Relaxed point defects in MgHg2Cd2Se5 (I-4m2)

Each is one defect in a periodic cell, named by the atoms that it adds and removes. Nearby atoms may have rearranged, and its site needn't be the most stable one. Unless it was free, the lattice is the bulk crystal's, which may come from another functional.

Cd in place of one Se atom (Cd11Hg10Mg5Se24, charge -3, atomic moments summing to 0.6 μB), relaxed in r2SCAN+rVV10:
50
Lattice="8.6145 4.3072 0 4.3072 -8.6145 0 2.1536 2.1536 -15.1669" pbc="T T T"
Mg 10.777 2.148 -15.165
Se 10.715 4.333 -13.851
Se 6.419 -4.285 -13.771
Se 10.722 -4.314 -13.818
Se 6.464 -0.022 -13.849
Se 10.733 -0.02 -13.814
Cd 4.263 -0.016 -12.323
Cd 8.572 4.328 -12.268
Cd 8.591 -4.333 -12.212
Cd 8.579 -0.028 -12.242
Cd 12.851 -0.018 -12.196
Se 4.319 -2.117 -10.81
Se 4.389 2.096 -10.784
Se 8.639 2.157 -10.779
Se 8.531 -2.158 -10.734
Se 12.977 -2.196 -10.73
Hg 10.743 -2.23 -9.245
Hg 10.816 2.099 -9.156
Hg 6.538 2.257 -9.123
Hg 6.721 -6.122 -8.885
Hg 6.539 -2.374 -8.768
Cd 4.81 -4.309 -8.065
Se 10.814 -0.083 -7.597
Se 2.227 -0.048 -7.641
Se 6.546 0.12 -7.56
Se 10.593 -4.259 -7.528
Hg 7.912 -4.496 -6.792
Hg 8.617 4.376 -6.229
Hg 4.359 0.119 -6.002
Hg 8.616 -0.067 -5.861
Hg 5.537 -4.276 -5.356
Se 8.609 -2.337 -4.552
Se 8.637 2.218 -4.488
Se 4.348 2.294 -4.467
Se 4.263 -6.598 -4.364
Se 4.235 -2.004 -4.357
Cd 6.519 -6.558 -2.99
Cd 10.667 -2.175 -2.981
Cd 6.501 -2.082 -3
Cd 6.471 2.155 -2.99
Cd 2.097 -2.11 -2.885
Se 6.44 -4.313 -1.459
Se 10.723 -4.318 -1.377
Se 6.489 0.02 -1.38
Se 10.749 -0.016 -1.401
Se 2.13 0.015 -1.298
Mg 4.311 -4.332 -0.056
Mg 8.558 -4.322 -0.04
Mg 12.859 -4.254 -0.007
Mg 4.33 -0.009 -0.02

One Hg vacancy (Cd20Hg19Mg10Se50, charge -2), relaxed in r2SCAN+rVV10:
99
Lattice="12.9217 -4.3072 0 -4.3072 -12.9217 0 2.1536 2.1536 -15.1669" pbc="T T T"
Mg 2.143 -10.766 -15.152
Mg 6.441 -2.133 -15.153
Mg 10.772 -2.148 -15.152
Mg -2.146 -10.765 -15.141
Mg 6.471 -10.787 -15.148
Mg 10.777 -10.786 -15.144
Mg 2.135 -6.475 -15.15
Mg 10.794 -6.447 -15.15
Mg 2.153 -2.136 -15.149
Se 6.457 -8.618 -13.767
Se 10.775 -8.611 -13.769
Se 2.148 -4.307 -13.773
Se 6.461 -4.304 -13.777
Se 2.158 0.003 -13.755
Se 6.483 -12.933 -13.732
Se 10.763 -12.926 -13.746
Se 2.117 -8.624 -13.739
Se 10.802 -4.294 -13.745
Se 6.431 0.011 -13.74
Cd 4.301 -12.923 -12.213
Cd 4.294 -8.625 -12.215
Cd 8.618 -8.646 -12.207
Cd 0.002 -4.311 -12.189
Cd 4.302 -4.28 -12.21
Cd 8.622 -4.299 -12.221
Cd 8.626 -13.044 -12.127
Cd -0.021 -8.731 -12.131
Cd 12.944 -4.195 -12.134
Cd 4.294 0.118 -12.132
Se 4.278 -10.77 -10.674
Se 8.635 -10.796 -10.687
Se -0.056 -6.481 -10.694
Se 4.293 -6.454 -10.699
Se 8.627 -6.468 -10.701
Se 12.976 -6.445 -10.699
Se 8.637 -2.157 -10.677
Se 4.286 -2.129 -10.693
Se 8.941 -15.083 -10.533
Se -0.326 -10.77 -10.536
Hg 1.952 -10.75 -9.324
Hg 10.963 -2.186 -9.331
Hg 6.472 -10.842 -9.129
Hg 2.095 -6.475 -9.141
Hg 6.46 -6.462 -9.135
Hg 10.825 -6.449 -9.144
Hg 6.443 -2.085 -9.13
Hg 10.751 -10.946 -8.974
Hg 2.167 -1.971 -8.986
Se -2.155 -8.964 -7.817
Se 2.164 0.349 -7.82
Se 6.494 -12.997 -7.596
Se 2.122 -12.856 -7.591
Se 2.118 -8.638 -7.604
Se 6.453 -8.633 -7.59
Se 10.772 -8.649 -7.609
Se 2.154 -4.268 -7.615
Se 6.468 -4.291 -7.59
Se 10.807 -4.289 -7.603
Hg -0.178 -12.929 -6.16
Hg 8.79 -12.942 -6.165
Hg -0.183 -8.623 -6.17
Hg 13.113 -4.32 -6.178
Hg 4.309 -12.929 -6.109
Hg 4.255 -8.631 -6.059
Hg 8.665 -4.299 -6.065
Hg 8.62 -8.635 -6.037
Hg 0.005 -4.314 -6.034
Hg 4.299 -4.295 -6.041
Se 8.613 -15.093 -4.515
Se 0.003 -10.772 -4.511
Se 4.309 -10.784 -4.468
Se 8.623 -10.822 -4.504
Se -0.007 -6.505 -4.511
Se 4.304 -6.461 -4.469
Se 8.616 -6.462 -4.471
Se 0.009 -2.118 -4.514
Se 4.299 -2.112 -4.497
Se 8.614 -2.148 -4.47
Cd 6.489 -15.085 -2.967
Cd -2.155 -10.776 -2.998
Cd 2.128 -10.779 -2.964
Cd 6.474 -10.789 -2.951
Cd 10.769 -10.782 -2.959
Cd 2.133 -6.475 -2.954
Cd 10.789 -6.445 -2.959
Cd 2.15 -2.141 -2.959
Cd 6.453 -2.138 -2.955
Cd 6.461 -6.452 -2.933
Se -2.155 -12.915 -1.4
Se 2.153 -12.922 -1.375
Se 6.468 -12.938 -1.388
Se -2.158 -8.63 -1.405
Se 2.142 -8.627 -1.389
Se 6.48 -8.621 -1.393
Se 10.78 -8.613 -1.417
Se 2.144 -4.306 -1.413
Se 6.451 -4.29 -1.383
Se 10.772 -4.307 -1.389
Mg 4.309 -8.618 -0.005

One Cd vacancy (Cd19Hg20Mg10Se50, charge -2), relaxed in r2SCAN+rVV10:
99
Lattice="12.9217 -4.3072 0 -4.3072 -12.9217 0 2.1536 2.1536 -15.1669" pbc="T T T"
Mg 10.787 -6.477 -15.164
Se 6.468 -12.921 -13.763
Se 10.774 -12.927 -13.788
Se 2.152 -8.613 -13.786
Se 6.467 -8.62 -13.761
Se 10.775 -8.64 -13.785
Se 2.152 -4.321 -13.788
Se 6.461 -4.303 -13.767
Se 10.778 -4.311 -13.768
Se 2.158 0.017 -13.794
Se 6.459 0.028 -13.789
Cd 4.298 -12.917 -12.241
Cd 8.643 -12.936 -12.233
Cd 0.001 -8.623 -12.249
Cd 4.288 -8.623 -12.242
Cd 8.635 -8.635 -12.229
Cd 0.005 -4.323 -12.238
Cd 4.289 -4.304 -12.232
Cd 8.62 -4.306 -12.227
Cd 12.948 -4.306 -12.228
Cd 4.305 0.017 -12.245
Se 8.637 -15.082 -10.684
Se -0.016 -10.766 -10.69
Se 4.311 -10.772 -10.688
Se 8.633 -10.783 -10.689
Se -0.008 -6.473 -10.699
Se 4.302 -6.467 -10.702
Se 8.638 -6.467 -10.701
Se 12.943 -6.47 -10.706
Se 4.3 -2.144 -10.708
Se 8.618 -2.148 -10.693
Hg 2.143 -10.781 -9.119
Hg 6.473 -10.804 -9.117
Hg 10.778 -10.844 -9.073
Hg 2.141 -6.469 -9.115
Hg 6.467 -6.466 -9.141
Hg 10.798 -6.461 -9.11
Hg 10.782 -2.161 -9.114
Hg 2.159 -2.093 -9.084
Hg 6.45 -2.129 -9.122
Hg -2.146 -10.771 -9.045
Se 2.13 -8.627 -7.555
Se 6.47 -8.621 -7.577
Se 10.783 -8.627 -7.578
Se 2.158 -4.306 -7.58
Se 6.471 -4.309 -7.58
Se 2.116 -12.92 -7.537
Se 6.509 -12.938 -7.537
Se -2.143 -8.636 -7.491
Se 10.823 -4.308 -7.545
Se 2.164 0.005 -7.499
Hg 4.312 -12.93 -6.029
Hg 8.63 -8.657 -5.994
Hg 4.305 -8.627 -6.015
Hg 0.009 -4.32 -5.965
Hg 4.309 -4.28 -5.998
Hg 8.64 -4.307 -6.021
Hg 0.046 -8.829 -5.868
Hg 12.918 -4.116 -5.851
Hg 8.608 -13.12 -5.85
Hg 0.017 -12.746 -5.842
Se -0.012 -6.499 -4.469
Se 4.309 -6.466 -4.45
Se 8.624 -6.466 -4.452
Se 0.025 -2.14 -4.465
Se 4.283 -10.778 -4.442
Se 8.628 -10.795 -4.449
Se 8.649 -2.157 -4.441
Se 4.304 -2.146 -4.445
Se 8.913 -15.081 -4.201
Se -0.284 -10.774 -4.208
Cd 6.59 -15.083 -3.012
Cd 2.035 -10.768 -3.01
Cd 6.469 -10.794 -2.931
Cd 2.125 -6.47 -2.926
Cd 6.467 -6.466 -2.922
Cd 10.805 -6.464 -2.926
Cd 6.465 -2.137 -2.928
Cd 10.781 -10.899 -2.847
Cd 2.15 -2.037 -2.841
Se -2.15 -12.733 -1.52
Se -2.15 -8.808 -1.508
Se 2.154 -12.907 -1.39
Se 6.472 -12.944 -1.392
Se 2.147 -8.631 -1.391
Se 6.461 -8.626 -1.379
Se 10.771 -8.634 -1.404
Se 2.156 -4.302 -1.4
Se 6.47 -4.306 -1.378
Se 10.783 -4.3 -1.397
Mg -4.206 -12.908 -0.087
Mg -0.092 -12.9 -0.091
Mg 8.714 -12.941 -0.083
Mg -0.094 -8.625 -0.081
Mg 4.314 -12.924 -0.019
Mg 4.291 -8.62 -0.001
Mg 0.001 -4.308 -0.005
Mg 4.298 -4.293 0.001
Mg 8.642 -4.306 -0.004
